Relaxed structures: Fddd RuGa2(001) on P-3m1 CaCd2Sb2(0001)

1 cell of RuGa2(001) on 1 of CaCd2Sb2(0001), with [1-10] along [11-20]; the film is strained by −0.9% and −1.0% in the plane and +0.9% along its normal. The learned potential PET-MAD placed the film on the substrate, for up to three pairs of terminations. DFT then relaxed up to 6 Å on each side of the interface, with the rest of the substrate held and the rest of the film rigid, and the same atoms of each slab alone.

The interface (3 Ca, 6 Cd, 22 Ga, 11 Ru and 6 Sb atoms), relaxed in r2SCAN+rVV10:
48
Lattice="4.6658 0 0 -2.3329 4.0407 0 0 0 57.6" pbc="T T F"
Cd 2.331 1.348 6.661
Sb -0.002 2.697 7.204
Ca 0.001 0 9.168
Sb 2.333 1.347 10.938
Cd 0 2.694 11.953
Cd 2.333 1.347 13.917
Sb 0 2.694 14.931
Ca 0 0 16.724
Sb 2.333 1.347 18.517
Cd 0 2.694 19.532
Cd 2.333 1.347 21.496
Sb 0.001 2.685 22.498
Ca 2.341 4.007 24.264
Sb 2.316 1.298 26.178
Cd 0.027 2.624 26.597
Ga 3.78 0.557 28.906
Ru 1.476 1.937 28.976
Ga -0.9 3.31 29.032
Ga 0.319 1.222 31.147
Ga 2.612 2.575 31.185
Ru 0.322 3.936 31.165
Ga 0.298 2.586 33.345
Ru -2.019 3.932 33.343
Ga 2.659 1.221 33.358
Ga 1.466 0.57 35.527
Ru -0.855 1.909 35.527
Ga 1.493 3.246 35.527
Ga 3.799 0.57 37.714
Ru 1.479 1.908 37.714
Ga -0.841 3.246 37.714
Ga 0.327 1.226 39.901
Ga 2.633 2.59 39.9
Ru 0.312 3.929 39.901
Ga 2.658 1.226 42.088
Ga 0.299 2.59 42.088
Ru -2.02 3.929 42.088
Ga 1.466 0.57 44.274
Ru -0.855 1.909 44.275
Ga 1.493 3.246 44.274
Ru 1.479 1.909 46.421
Ga 3.804 0.575 46.458
Ga -0.846 3.24 46.458
Ru 0.314 3.927 48.576
Ga 0.331 1.248 48.66
Ga 2.629 2.566 48.661
Ru -2.014 3.927 50.722
Ga 2.651 1.196 50.955
Ga 0.322 2.619 50.957

The strained slab of Fddd RuGa2(001) alone (22 Ga and 11 Ru atoms), relaxed in r2SCAN+rVV10:
33
Lattice="4.6658 0 0 -2.3329 4.0407 0 0 0 35.84" pbc="T T F"
Ga 3.804 0.522 6.901
Ga -0.865 3.267 6.902
Ru 1.469 1.895 7.086
Ga 0.293 1.2 9.174
Ga 2.644 2.592 9.174
Ru 0.302 3.916 9.198
Ga 2.648 1.214 11.364
Ga 0.289 2.578 11.364
Ru -2.031 3.916 11.376
Ga 1.456 0.557 13.547
Ru -0.865 1.897 13.548
Ga 1.483 3.233 13.547
Ga 3.788 0.557 15.735
Ru 1.469 1.896 15.734
Ga -0.851 3.234 15.735
Ga 0.316 1.213 17.921
Ga 2.622 2.578 17.921
Ru 0.301 3.917 17.921
Ga 2.648 1.213 20.108
Ga 0.289 2.578 20.108
Ru -2.03 3.916 20.108
Ga 1.456 0.557 22.295
Ru -0.865 1.897 22.295
Ga 1.483 3.233 22.295
Ru 1.469 1.897 24.441
Ga 3.794 0.562 24.478
Ga -0.856 3.228 24.479
Ru 0.303 3.914 26.596
Ga 0.321 1.236 26.68
Ga 2.618 2.553 26.681
Ru -2.024 3.915 28.742
Ga 2.641 1.184 28.975
Ga 0.311 2.607 28.977
